Relaxed point defects in CaBCBeN (P4/mbm)

Each is one defect in a periodic cell, named by the atoms that it adds and removes. Nearby atoms may have rearranged, and its site needn't be the most stable one. Unless it was free, the lattice is the bulk crystal's, which may come from another functional.

N in place of one Ca atom (B16Be16C16Ca15N17, charge -4, atomic moments summing to 0.7 μB), loosely relaxed in r2SCAN:
80
Lattice="5.4289 5.4289 -7.1424 5.4289 -5.4289 -7.1424 -5.4289 5.4289 -7.1424" pbc="T T T"
Be 6.019 3.464 -17.946
Be 3.432 4.751 -17.922
N 3.606 6.346 -17.84
N 4.418 3.559 -17.694
Ca 5.431 5.421 -16.166
Ca 2.661 2.706 -16.08
C 1.902 0.775 -14.474
B 3.466 0.712 -14.373
B 0.775 7.38 -14.351
C 0.879 8.965 -14.387
B 8.882 0.735 -14.313
C 7.255 0.828 -14.322
C 4.565 1.834 -14.321
B 6.174 1.931 -14.301
B 4.683 3.456 -14.285
C 6.297 3.556 -14.259
C 3.58 4.547 -14.252
B 1.945 4.654 -14.263
B 3.478 6.16 -14.256
C 1.871 6.279 -14.32
C 0.86 3.57 -14.247
B 0.699 1.815 -13.902
Ca 5.388 -0.024 -12.464
Ca 2.749 2.716 -12.5
Ca 8.199 2.652 -12.462
Ca 0.02 5.371 -12.453
Ca 2.661 8.185 -12.456
N 0.787 1.42 -12.404
Ca 5.424 5.4 -12.396
Be 1.681 0.766 -11.07
Be -0.47 1.76 -11.079
N -0.915 3.592 -10.997
N 3.558 0.979 -10.931
Be 6.089 -2.032 -10.754
N 7.2 -0.941 -10.815
Be 4.707 2.028 -10.77
Be -2.015 4.696 -10.825
N 0.906 7.237 -10.833
N 4.462 -1.751 -10.717
N 1.733 -0.916 -10.658
Be 3.291 -0.595 -10.734
Be 7.454 0.66 -10.737
N 6.318 1.756 -10.68
Be 6.112 3.378 -10.656
N 4.504 3.648 -10.712
Be 2.003 6.119 -10.735
N -1.785 6.299 -10.702
N 3.61 6.358 -10.711
Be -0.703 7.428 -10.667
Be 0.634 3.361 -10.571
N 1.758 4.507 -10.637
Be 3.376 4.74 -10.642
N 0.857 1.863 -10.042
Ca -2.539 2.631 -9.083
Ca 2.662 -2.657 -9.012
Ca 5.427 -0.025 -8.984
Ca 2.695 2.612 -8.979
Ca -0.006 5.405 -8.949
C 4.508 -3.574 -7.249
B 4.686 -2.009 -7.215
C 3.584 -0.877 -7.18
C 4.577 1.831 -7.152
B 4.697 3.473 -7.159
C -1.812 4.505 -7.215
C 3.569 4.546 -7.19
B -3.446 4.633 -7.237
B 1.969 4.63 -7.153
B 1.964 -0.771 -7.097
B 3.485 0.724 -7.108
B 0.765 1.919 -7.064
B -0.73 3.422 -7.113
C 0.88 3.533 -7.069
C 1.861 0.829 -7.011
C -0.851 1.814 -7.05
Ca 2.75 2.711 -5.297
N 1.799 -0.958 -3.603
Be 2.027 0.656 -3.528
N 0.902 1.78 -3.534
Be -0.72 2.041 -3.541
Ca 0.001 0.049 -1.701

N in place of one Be atom (B16Be15C16Ca16N17, charge +1), loosely relaxed in r2SCAN:
80
Lattice="5.4289 5.4289 -7.1424 5.4289 -5.4289 -7.1424 -5.4289 5.4289 -7.1424" pbc="T T T"
Ca 5.408 5.397 -19.648
N 4.486 3.636 -17.861
Be 3.393 4.744 -17.872
N 3.667 6.377 -17.894
Be 6.094 3.461 -17.845
Ca 2.715 2.703 -16.142
Ca 8.124 2.708 -16.124
Ca 5.399 5.425 -16.086
Ca 2.712 8.112 -16.085
B 3.455 0.74 -14.291
B 8.885 0.74 -14.299
C 1.84 0.851 -14.294
C 7.27 0.851 -14.278
C 4.554 1.842 -14.283
B 0.739 1.951 -14.32
B 6.166 1.953 -14.282
B 4.664 3.454 -14.291
C 0.851 3.564 -14.341
C 6.281 3.566 -14.292
C 3.566 4.555 -14.295
B 1.95 4.665 -14.324
B 3.454 6.169 -14.279
C 1.841 6.279 -14.302
B 0.74 7.38 -14.292
C 0.854 8.992 -14.289
Ca 2.676 2.724 -12.516
Ca 8.112 2.689 -12.505
Ca 0.011 5.396 -12.518
Ca 5.426 5.408 -12.461
Ca 2.693 8.141 -12.459
Ca 5.412 0.003 -12.428
N 1.724 4.448 -10.952
Be -0.663 2.045 -10.769
Be 3.402 4.7 -10.754
Be 1.992 6.121 -10.752
N 3.588 6.292 -10.78
Be 6.084 -2.058 -10.718
N 4.441 -1.82 -10.721
N 7.205 -0.935 -10.715
N 1.699 -0.776 -10.718
Be 3.348 -0.654 -10.716
Be 7.46 0.679 -10.728
Be 2.055 0.818 -10.672
N 3.641 0.952 -10.698
N 6.356 1.775 -10.718
N 0.953 2.027 -10.679
Be 4.753 2.051 -10.699
Be 6.173 3.38 -10.704
N -0.682 3.659 -10.672
N 4.548 3.657 -10.682
Be -1.894 4.762 -10.672
N -1.751 6.348 -10.702
N 0.952 7.268 -10.677
Be -0.659 7.465 -10.699
N 0.785 3.499 -10.319
Ca 5.419 -0.002 -8.998
Ca 5.42 5.408 -8.982
Ca 2.683 2.745 -8.9
Ca 0.035 5.402 -8.903
C 4.552 -3.59 -7.173
B 4.667 -1.974 -7.176
B 1.951 -0.761 -7.153
B -3.475 4.667 -7.154
C 3.566 -0.874 -7.148
B 3.455 0.741 -7.149
C 1.84 0.853 -7.147
C -0.874 1.842 -7.121
C 4.555 1.841 -7.142
B 0.74 1.955 -7.104
B -0.759 3.456 -7.104
B 4.668 3.451 -7.139
C 0.853 3.566 -7.056
C -1.861 4.557 -7.146
C 3.567 4.556 -7.137
B 1.95 4.665 -7.092
Ca 2.717 2.697 -5.283
N 1.939 -1.012 -3.573
Be 2.066 0.633 -3.573
N 0.903 1.73 -3.577
Be -0.725 1.986 -3.599

N in place of one Be atom (B16Be15C16Ca16N17, charge +3), loosely relaxed in r2SCAN:
80
Lattice="5.4289 5.4289 -7.1424 5.4289 -5.4289 -7.1424 -5.4289 5.4289 -7.1424" pbc="T T T"
Ca 5.385 5.357 -19.667
Be 6.089 3.469 -17.866
N 4.48 3.645 -17.867
Be 3.379 4.732 -17.866
N 3.661 6.372 -17.867
Ca 2.695 2.709 -16.144
Ca 8.131 2.721 -16.11
Ca 5.382 5.356 -16.064
Ca 2.643 8.094 -16.064
B 3.453 0.738 -14.293
B 8.885 0.741 -14.311
C 1.84 0.852 -14.253
C 7.268 0.853 -14.315
C 4.555 1.844 -14.297
B 0.741 1.955 -14.253
B 6.17 1.959 -14.296
B 4.673 3.455 -14.298
C 6.285 3.567 -14.296
C 3.57 4.556 -14.272
B 1.952 4.668 -14.27
B 3.455 6.169 -14.28
C 1.839 6.282 -14.278
B 0.741 7.388 -14.298
C 0.855 8.996 -14.294
C 0.855 3.567 -14.232
Ca 2.802 2.69 -12.576
Ca -0.025 5.514 -12.575
Ca 8.071 2.666 -12.524
Ca 5.438 5.416 -12.482
Ca 2.701 8.152 -12.48
Ca 5.422 -0.022 -12.446
Be 6.065 -2.077 -10.724
N 4.421 -1.84 -10.723
N 7.192 -0.948 -10.723
N 1.68 -0.748 -10.722
Be 3.343 -0.66 -10.725
Be 7.449 0.666 -10.723
Be 2.077 0.811 -10.725
N 3.646 0.951 -10.724
N 6.365 1.77 -10.724
Be -0.7 2.009 -10.723
Be 4.775 2.032 -10.724
N 0.968 2.108 -10.722
Be 6.18 3.377 -10.724
N 0.744 3.463 -10.722
N 4.552 3.638 -10.727
N -0.611 3.675 -10.726
N 1.671 4.392 -10.721
Be 3.45 4.691 -10.723
Be -1.906 4.786 -10.727
Be 1.983 6.169 -10.723
N 3.556 6.26 -10.72
N -1.754 6.353 -10.724
N 0.934 7.274 -10.725
Be -0.677 7.486 -10.724
Ca 5.424 -0.02 -9.001
Ca 5.436 5.416 -8.966
Ca 2.803 2.691 -8.871
Ca -0.026 5.514 -8.872
B 1.954 -0.758 -7.152
B 3.452 0.738 -7.15
C 1.84 0.851 -7.196
C -0.876 1.842 -7.175
B 0.741 1.955 -7.195
B -0.761 3.454 -7.193
B 4.673 3.456 -7.152
C 0.855 3.567 -7.216
C -1.861 4.558 -7.191
C 3.57 4.557 -7.174
B 1.952 4.668 -7.178
C 4.553 -3.586 -7.129
B 4.668 -1.974 -7.111
C 3.568 -0.871 -7.113
C 4.554 1.844 -7.149
B -3.474 4.67 -7.15
Ca 2.693 2.707 -5.302
N 1.961 -1.028 -3.581
Be 2.058 0.631 -3.583
N 0.882 1.711 -3.58
Be -0.745 1.966 -3.58

N in place of one Be atom (B16Be15C16Ca16N17, charge +2, atomic moments summing to 0.6 μB), loosely relaxed in r2SCAN:
80
Lattice="5.4289 5.4289 -7.1424 5.4289 -5.4289 -7.1424 -5.4289 5.4289 -7.1424" pbc="T T T"
Ca 5.396 5.381 -19.651
Be 6.092 3.464 -17.852
N 4.483 3.639 -17.865
Be 3.385 4.736 -17.864
N 3.658 6.368 -17.87
Ca 2.705 2.706 -16.136
Ca 8.13 2.719 -16.11
Ca 5.392 5.388 -16.067
Ca 2.675 8.104 -16.067
B 3.455 0.74 -14.285
B 8.887 0.742 -14.299
C 1.842 0.853 -14.267
C 7.271 0.855 -14.293
C 4.555 1.844 -14.284
B 0.741 1.954 -14.277
B 6.171 1.959 -14.281
B 4.671 3.456 -14.286
C 0.855 3.567 -14.271
C 6.284 3.568 -14.285
C 3.57 4.557 -14.278
B 1.954 4.668 -14.288
B 3.457 6.17 -14.274
C 1.842 6.282 -14.282
B 0.743 7.385 -14.287
C 0.857 8.995 -14.283
Ca 2.746 2.707 -12.542
Ca 8.095 2.677 -12.508
Ca 5.432 5.416 -12.464
Ca -0.006 5.462 -12.543
Ca 2.702 8.146 -12.465
Ca 5.419 -0.01 -12.434
N 1.707 4.431 -10.799
Be 6.074 -2.068 -10.713
N 4.431 -1.83 -10.716
N 7.197 -0.943 -10.715
N 1.69 -0.761 -10.709
Be 3.345 -0.655 -10.715
Be 7.452 0.671 -10.719
Be 2.061 0.818 -10.694
N 3.641 0.956 -10.712
N 6.359 1.773 -10.718
Be -0.691 2.017 -10.725
Be 4.765 2.041 -10.712
N 0.955 2.058 -10.693
Be 6.176 3.379 -10.709
N 4.55 3.647 -10.696
N -0.656 3.661 -10.693
Be 3.425 4.694 -10.727
Be -1.897 4.769 -10.696
Be 1.985 6.145 -10.725
N -1.749 6.347 -10.71
N 3.572 6.277 -10.747
N 0.942 7.272 -10.694
Be -0.669 7.476 -10.712
N 0.75 3.467 -10.582
Ca 5.421 -0.01 -8.993
Ca 5.431 5.414 -8.967
Ca 2.764 2.712 -8.878
Ca -0.003 5.477 -8.879
C 1.842 0.853 -7.163
C -0.872 1.843 -7.15
B 0.743 1.955 -7.157
B -0.759 3.456 -7.157
C 0.857 3.569 -7.163
C -1.859 4.558 -7.163
C 3.572 4.557 -7.152
C 4.555 -3.587 -7.143
B 4.668 -1.973 -7.134
C 3.569 -0.872 -7.123
B 1.956 -0.758 -7.144
B 3.456 0.74 -7.141
C 4.557 1.843 -7.139
B 4.673 3.455 -7.138
B -3.472 4.67 -7.144
B 1.954 4.669 -7.143
Ca 2.704 2.704 -5.29
N 1.95 -1.021 -3.569
Be 2.064 0.631 -3.572
N 0.893 1.72 -3.571
Be -0.736 1.975 -3.581

N in place of one B atom (B15Be16C16Ca16N17, charge +2), loosely relaxed in r2SCAN:
80
Lattice="5.4289 5.4289 -7.1424 5.4289 -5.4289 -7.1424 -5.4289 5.4289 -7.1424" pbc="T T T"
Be 6.112 3.402 -17.854
Be 3.398 4.747 -17.861
N 3.646 6.353 -17.89
N 4.502 3.636 -17.838
Ca 2.724 2.687 -16.216
B 3.461 0.727 -14.284
C 1.86 0.834 -14.286
B 8.936 0.792 -14.284
C 7.312 0.905 -14.286
C 4.542 1.839 -14.284
B 0.814 1.942 -14.287
B 6.163 1.99 -14.285
B 4.568 3.427 -14.284
C 0.925 3.643 -14.284
C 6.209 3.607 -14.285
N 1.923 4.62 -14.284
C 3.452 4.576 -14.284
C 1.861 6.178 -14.285
B 3.467 6.186 -14.282
B 0.718 7.286 -14.285
C 0.894 8.929 -14.285
Ca 0.016 -0.003 -12.424
Ca 5.433 0.007 -12.44
Ca 2.726 2.684 -12.353
Ca 5.423 5.433 -12.4
Ca -0.03 5.441 -12.35
N 1.787 4.512 -10.75
Be 6.113 -2.025 -10.733
N 4.501 -1.791 -10.727
N 1.788 -0.918 -10.702
N 7.216 -0.918 -10.675
Be 3.395 -0.684 -10.735
Be 2.034 0.685 -10.685
Be 7.464 0.689 -10.715
N 3.646 0.923 -10.716
N 0.934 1.798 -10.693
N 6.359 1.798 -10.694
Be -0.679 2.031 -10.724
Be 4.752 2.035 -10.714
Be 0.684 3.404 -10.693
Be 6.112 3.402 -10.715
N -0.927 3.638 -10.701
N 4.501 3.636 -10.733
Be -2.033 4.745 -10.694
Be 3.398 4.747 -10.709
Be 2.035 6.118 -10.711
N -1.783 6.352 -10.713
N 3.646 6.353 -10.682
N 0.93 7.226 -10.734
Be -0.677 7.464 -10.715
Ca 5.401 0.012 -9.078
Ca 2.716 -2.69 -9.007
Ca -0.002 0.003 -9.026
Ca -2.712 2.714 -9.019
Ca 2.717 2.725 -8.981
Ca 0.006 5.435 -8.987
C 4.647 -3.499 -7.143
B 4.664 -1.9 -7.142
C 3.555 -0.845 -7.142
B 1.906 -0.731 -7.144
B 3.441 0.753 -7.142
C 1.836 0.868 -7.142
C -0.872 1.837 -7.142
C 4.558 1.83 -7.142
B 0.743 1.966 -7.142
B 4.701 3.45 -7.14
B -0.743 3.467 -7.141
C 0.867 3.59 -7.141
B -3.449 4.619 -7.143
C -1.846 4.554 -7.141
C 3.617 4.596 -7.142
B 1.988 4.704 -7.144
Ca 2.72 -2.691 -5.278
Ca -2.71 2.713 -5.266
Ca 2.72 2.723 -5.304
N 1.788 -0.918 -3.582
Be 2.034 0.685 -3.601
N 0.934 1.798 -3.592
Be -0.679 2.031 -3.562
Ca 0.021 -0.003 -1.862

N in place of one B atom (B15Be16C16Ca16N17, charge +1, atomic moments summing to 0.5 μB), loosely relaxed in r2SCAN:
80
Lattice="5.4289 5.4289 -7.1424 5.4289 -5.4289 -7.1424 -5.4289 5.4289 -7.1424" pbc="T T T"
Be 6.112 3.402 -17.853
Be 3.4 4.747 -17.852
N 3.646 6.353 -17.877
N 4.502 3.636 -17.839
Ca 2.711 2.705 -16.193
B 3.458 0.736 -14.284
C 1.86 0.847 -14.285
B 8.937 0.79 -14.283
C 7.294 0.896 -14.285
C 4.541 1.844 -14.285
B 0.804 1.96 -14.286
B 6.165 1.989 -14.286
B 4.573 3.441 -14.284
C 0.909 3.618 -14.285
C 6.222 3.613 -14.284
N 1.919 4.628 -14.284
C 3.467 4.577 -14.284
C 1.863 6.192 -14.285
B 3.466 6.184 -14.283
B 0.727 7.288 -14.286
C 0.896 8.938 -14.284
Ca 0.005 0.002 -12.433
Ca 5.428 0.004 -12.448
Ca 2.713 2.703 -12.377
Ca -0.007 5.427 -12.372
Be 6.113 -2.026 -10.729
N 4.503 -1.789 -10.727
N 1.787 -0.918 -10.715
N 7.217 -0.919 -10.676
Be 3.395 -0.684 -10.728
Be 2.033 0.685 -10.693
Be 7.465 0.689 -10.716
N 3.645 0.924 -10.709
N 0.932 1.797 -10.691
N 6.358 1.796 -10.701
Be -0.68 2.032 -10.719
Be 4.752 2.034 -10.716
Be 0.684 3.403 -10.697
Be 6.112 3.402 -10.716
N -0.926 3.64 -10.701
N 4.502 3.636 -10.731
N 1.788 4.51 -10.75
Be -2.033 4.745 -10.7
Be 3.4 4.747 -10.719
Be 2.036 6.117 -10.711
N -1.784 6.353 -10.72
N 3.646 6.353 -10.694
N 0.929 7.224 -10.726
Be -0.677 7.462 -10.713
Ca 5.425 -0.002 -9.056
Ca 2.714 -2.704 -8.993
Ca 0.004 0.005 -9.012
Ca -2.713 2.712 -9.016
Ca 2.719 2.723 -8.984
Ca 0.002 5.432 -8.979
C 4.618 -3.521 -7.143
B 4.682 -1.908 -7.142
C 3.562 -0.851 -7.142
B 1.919 -0.735 -7.143
B 3.45 0.748 -7.141
C 1.844 0.875 -7.143
C -0.876 1.844 -7.142
C 4.56 1.834 -7.142
B 0.748 1.966 -7.143
B -0.753 3.46 -7.141
B 4.703 3.455 -7.141
C 0.87 3.583 -7.141
B -3.451 4.632 -7.143
C -1.846 4.556 -7.141
C 3.609 4.587 -7.142
B 1.982 4.697 -7.143
Ca 2.717 -2.706 -5.292
Ca 0 0.006 -5.273
Ca -2.711 2.711 -5.268
Ca 2.723 2.721 -5.301
N 1.788 -0.918 -3.569
Be 2.033 0.685 -3.592
N 0.932 1.797 -3.594
Be -0.68 2.032 -3.567
Ca 0.009 0.002 -1.852

C in place of one N atom (B16Be16C17Ca16N15, charge -1), loosely relaxed in r2SCAN:
80
Lattice="5.4289 5.4289 -7.1424 5.4289 -5.4289 -7.1424 -5.4289 5.4289 -7.1424" pbc="T T T"
Ca 5.428 5.427 -19.574
Be 6.117 3.415 -17.855
N 4.502 3.631 -17.857
Be 3.39 4.728 -17.856
N 3.613 6.317 -17.858
Ca 2.724 2.709 -16.136
Ca 8.142 2.704 -16.15
Ca 2.709 8.146 -16.138
B 3.469 0.756 -14.284
B 8.895 0.752 -14.276
C 1.853 0.862 -14.296
C 7.279 0.86 -14.263
C 4.568 1.855 -14.285
B 0.754 1.961 -14.299
B 6.182 1.959 -14.281
B 4.675 3.468 -14.283
C 0.862 3.573 -14.325
C 6.293 3.577 -14.287
C 3.578 4.567 -14.307
B 1.962 4.674 -14.304
B 3.467 6.181 -14.294
C 1.851 6.289 -14.306
B 0.752 7.388 -14.287
C 0.864 9.005 -14.282
Ca 5.421 0.011 -12.433
Ca 2.693 2.743 -12.401
Ca 8.139 2.713 -12.432
Ca 0.027 5.406 -12.4
Ca 5.421 5.427 -12.419
Ca 2.714 8.134 -12.418
Be 6.122 -2.018 -10.712
N 4.517 -1.774 -10.713
N 1.804 -0.925 -10.711
N 7.214 -0.921 -10.713
Be 3.405 -0.674 -10.713
Be 2.017 0.676 -10.713
Be 7.448 0.677 -10.713
N 3.628 0.94 -10.714
N 0.86 1.717 -10.713
N 6.356 1.796 -10.711
Be -0.729 1.98 -10.714
Be 4.745 2.044 -10.716
Be 0.616 3.332 -10.712
Be 6.127 3.406 -10.714
N -1.007 3.565 -10.714
N 4.539 3.654 -10.716
C 1.755 4.48 -10.713
Be -2.04 4.728 -10.713
Be 3.409 4.758 -10.715
Be 2.046 6.126 -10.715
N -1.764 6.333 -10.714
N 3.677 6.381 -10.719
N 0.952 7.264 -10.713
Be -0.663 7.454 -10.714
Ca 0.002 -0.001 -8.995
Ca 5.425 0.006 -8.993
Ca 2.69 2.747 -9.026
Ca 0.033 5.403 -9.026
Ca 5.423 5.426 -9.008
B 4.676 -1.961 -7.158
C 3.578 -0.861 -7.154
C 4.564 -3.578 -7.143
B 1.961 -0.754 -7.144
B 3.469 0.754 -7.142
C 1.852 0.862 -7.132
C -0.866 1.853 -7.142
C 4.567 1.854 -7.143
B 0.753 1.96 -7.129
B -0.753 3.469 -7.124
B 4.674 3.467 -7.138
C 0.862 3.573 -7.101
C -1.852 4.569 -7.128
C 3.578 4.567 -7.116
B -3.468 4.674 -7.142
B 1.961 4.674 -7.127
Ca 2.724 2.703 -5.291
N 1.78 -0.901 -3.568
Be 2.045 0.695 -3.57
N 0.951 1.812 -3.57
Be -0.66 2.05 -3.572

C in place of one Ca atom (B16Be16C17Ca15N16, charge +2), loosely relaxed in r2SCAN:
80
Lattice="5.4289 5.4289 -7.1424 5.4289 -5.4289 -7.1424 -5.4289 5.4289 -7.1424" pbc="T T T"
C 4.082 4.863 -19.237
N 3.719 6.024 -18.474
N 4.473 3.809 -18.358
Be 6.175 3.494 -18.063
Be 3.323 4.662 -17.542
Ca 2.625 2.591 -15.987
C 3.609 4.578 -14.427
B 3.499 6.197 -14.371
B 3.475 0.762 -14.283
C 1.869 0.856 -14.268
C 4.585 1.862 -14.299
B 6.196 1.986 -14.264
B 4.702 3.474 -14.344
C 0.88 3.572 -14.25
C 6.324 3.578 -14.28
B 1.979 4.68 -14.315
C 1.877 6.293 -14.313
B 0.785 7.408 -14.307
C 0.913 9.004 -14.31
C 7.331 0.866 -14.18
B 0.739 1.937 -14.213
B 8.924 0.818 -14.098
Ca 0.026 5.354 -12.493
Ca 5.274 -0.006 -12.428
Ca 2.69 2.709 -12.431
Ca 5.405 5.418 -12.419
Be -0.59 1.868 -11.06
Be -0.67 7.455 -10.957
Be 7.408 0.596 -10.864
N 0.897 7.314 -10.857
Be 1.987 0.649 -10.827
N 3.639 0.932 -10.825
N 6.41 1.793 -10.765
N -1.014 3.484 -10.849
Be -2.024 4.713 -10.759
Be 1.992 6.16 -10.766
N 3.61 6.364 -10.764
N 4.52 -1.78 -10.711
Be 4.753 2.033 -10.744
Be 6.114 3.411 -10.671
Be 3.359 4.76 -10.666
N -1.772 6.368 -10.739
Be 6.104 -2.036 -10.575
Be 3.405 -0.674 -10.644
N 0.94 1.793 -10.6
Be 0.618 3.371 -10.643
N 4.486 3.642 -10.637
N 1.712 4.544 -10.63
N 1.824 -0.924 -10.526
N 7.219 -0.934 -10.387
Ca 2.716 -2.684 -8.994
Ca 2.694 2.646 -9.041
Ca -2.7 2.802 -8.952
Ca 0.005 5.503 -8.977
Ca 5.448 0.042 -8.948
Ca 0.216 0.064 -8.949
C 4.571 -3.553 -7.166
B 4.69 -1.952 -7.173
C -0.826 1.876 -7.203
B -0.721 3.483 -7.153
C 3.596 -0.836 -7.148
B 1.996 -0.74 -7.131
B 3.484 0.775 -7.106
C 1.869 0.878 -7.1
C 4.573 1.889 -7.101
B 0.774 1.976 -7.115
C 0.942 3.599 -7.063
C -1.811 4.577 -7.136
B -3.454 4.703 -7.096
B 4.807 3.451 -6.907
B 1.901 4.768 -6.899
C 3.819 4.685 -6.364
Ca 2.676 -2.643 -5.33
Ca 2.581 2.61 -5.287
Ca -2.645 2.717 -5.335
Be -0.689 2.029 -3.57
N 1.79 -0.913 -3.516
Be 2.031 0.672 -3.525
N 0.928 1.788 -3.517
Ca 0.04 0.021 -1.768

C in place of one Ca atom (B16Be16C17Ca15N16, charge -2), loosely relaxed in r2SCAN:
80
Lattice="5.4289 5.4289 -7.1424 5.4289 -5.4289 -7.1424 -5.4289 5.4289 -7.1424" pbc="T T T"
Be 6.062 3.447 -17.916
Be 3.459 4.757 -17.894
N 4.465 3.573 -17.687
N 3.611 6.342 -17.659
Ca 8.071 2.703 -16.159
Ca 2.736 2.736 -16.117
B 3.472 0.74 -14.295
C 1.878 0.834 -14.304
C 4.576 1.833 -14.281
B 6.198 1.94 -14.253
B 4.688 3.455 -14.254
C 0.891 3.581 -14.256
C 1.876 6.273 -14.27
B 0.783 7.372 -14.312
C 0.878 8.969 -14.334
B 8.945 0.72 -14.21
C 7.308 0.863 -14.227
B 0.794 1.937 -14.221
C 6.302 3.559 -14.234
C 3.598 4.55 -14.226
B 1.972 4.663 -14.246
B 3.491 6.159 -14.238
C -0.711 1.727 -13.339
Ca 5.427 -0.027 -12.44
Ca 2.662 2.675 -12.415
Ca 8.061 2.691 -12.369
Ca 0.011 5.402 -12.414
Ca 5.435 5.407 -12.419
Ca 2.688 8.143 -12.431
Be -0.626 1.877 -11.015
Be 6.133 -2.059 -10.758
N 7.236 -0.95 -10.817
Be 1.981 0.617 -10.778
N 3.635 0.884 -10.812
N -0.933 3.588 -10.833
N 0.925 7.222 -10.801
N 4.526 -1.813 -10.696
Be 3.403 -0.715 -10.687
Be 7.472 0.651 -10.678
N 6.339 1.755 -10.688
Be 4.728 1.995 -10.744
N 4.486 3.605 -10.693
Be -2.019 4.7 -10.727
Be 3.381 4.722 -10.686
Be 2.022 6.105 -10.735
N -1.772 6.302 -10.686
N 3.636 6.328 -10.742
Be -0.679 7.431 -10.659
N 1.822 -0.982 -10.586
N 0.978 1.797 -10.586
Be 0.656 3.358 -10.641
Be 6.099 3.365 -10.649
N 1.763 4.504 -10.634
Ca -0.004 0.023 -9.073
Ca 5.459 -0.01 -8.991
Ca -2.614 2.646 -9.007
Ca 2.704 2.663 -8.985
Ca 5.435 5.359 -8.955
Ca 0.005 5.4 -8.943
C 4.606 -3.591 -7.608
B 4.733 -1.915 -7.168
C 4.586 1.817 -7.152
C 3.585 -0.909 -7.139
B 1.959 -0.777 -7.117
B 3.484 0.735 -7.132
C 1.876 0.835 -7.102
C -0.835 1.836 -7.075
B 0.782 1.948 -7.102
B -0.742 3.441 -7.109
B 4.708 3.465 -7.131
C 0.893 3.559 -7.126
C -1.842 4.534 -7.136
C 3.605 4.543 -7.148
B -3.471 4.65 -7.135
B 2.007 4.659 -7.128
Ca 2.779 2.719 -5.286
N 0.939 1.762 -3.579
N 1.783 -0.956 -3.534
Be 2.044 0.656 -3.54
Be -0.678 2.003 -3.54

C in place of one Ca atom (B16Be16C17Ca15N16, charge -4), relaxed in r2SCAN:
80
Lattice="5.4289 5.4289 -7.1424 5.4289 -5.4289 -7.1424 -5.4289 5.4289 -7.1424" pbc="T T T"
Be 6.075 3.439 -17.89
Be 3.462 4.756 -17.929
N 4.473 3.578 -17.697
N 3.622 6.347 -17.721
Ca 2.743 2.707 -16.085
C 0.906 3.576 -14.431
B 3.466 0.721 -14.294
B 8.893 0.672 -14.34
C 1.888 0.802 -14.307
C 7.282 0.829 -14.291
C 4.575 1.822 -14.291
B 6.187 1.93 -14.277
B 4.689 3.454 -14.259
B 1.968 4.645 -14.304
C 1.872 6.273 -14.285
B 0.78 7.363 -14.313
C 0.876 8.968 -14.322
B 0.75 1.915 -14.211
C 6.299 3.554 -14.241
C 3.603 4.542 -14.239
B 3.482 6.156 -14.246
C -0.469 2.135 -13.118
Ca 5.436 -0.032 -12.453
Ca 2.589 2.655 -12.46
Ca 0.01 5.331 -12.447
Ca 5.419 5.409 -12.433
Ca 2.675 8.138 -12.45
Be -0.593 1.881 -11.161
N 7.242 -0.946 -10.895
Be 1.987 0.622 -10.769
N 3.635 0.881 -10.847
Be 4.729 1.994 -10.764
N 0.926 7.221 -10.809
Be 6.14 -2.051 -10.744
N 4.532 -1.807 -10.658
Be 3.408 -0.712 -10.693
Be 7.476 0.657 -10.727
N 6.342 1.756 -10.72
Be 6.109 3.365 -10.671
N -0.924 3.631 -10.665
N 4.493 3.602 -10.68
Be -2.023 4.722 -10.707
Be 3.386 4.714 -10.664
Be 2.021 6.107 -10.713
N -1.79 6.326 -10.719
N 3.638 6.328 -10.705
Be -0.68 7.435 -10.691
N 1.829 -0.979 -10.57
Be 0.652 3.354 -10.553
N 1.766 4.499 -10.636
N 0.99 1.799 -10.537
Ca -0.026 0.053 -9.081
Ca 2.694 -2.675 -8.959
Ca -2.574 2.642 -9.031
Ca 2.718 2.631 -8.972
Ca 5.439 -0.048 -8.933
Ca -0.024 5.394 -8.947
C 4.552 -3.631 -7.44
C 3.579 4.518 -7.188
B 1.974 4.625 -7.16
B 4.694 -2.016 -7.075
C 3.553 -0.882 -7.092
B 1.958 -0.769 -7.095
B 3.48 0.708 -7.107
C 1.845 0.851 -7.076
C -0.859 1.825 -7.066
C 4.585 1.81 -7.148
B 0.768 1.931 -7.096
B -0.751 3.437 -7.101
B 4.707 3.45 -7.146
C 0.878 3.542 -7.13
C -1.825 4.518 -7.113
B -3.473 4.655 -7.124
Ca 2.707 -2.705 -5.285
Ca 2.754 2.712 -5.305
N 1.782 -0.944 -3.565
Be 2.035 0.667 -3.564
N 0.93 1.77 -3.554
Be -0.68 2.009 -3.519
Ca 0.055 -0.041 -1.768
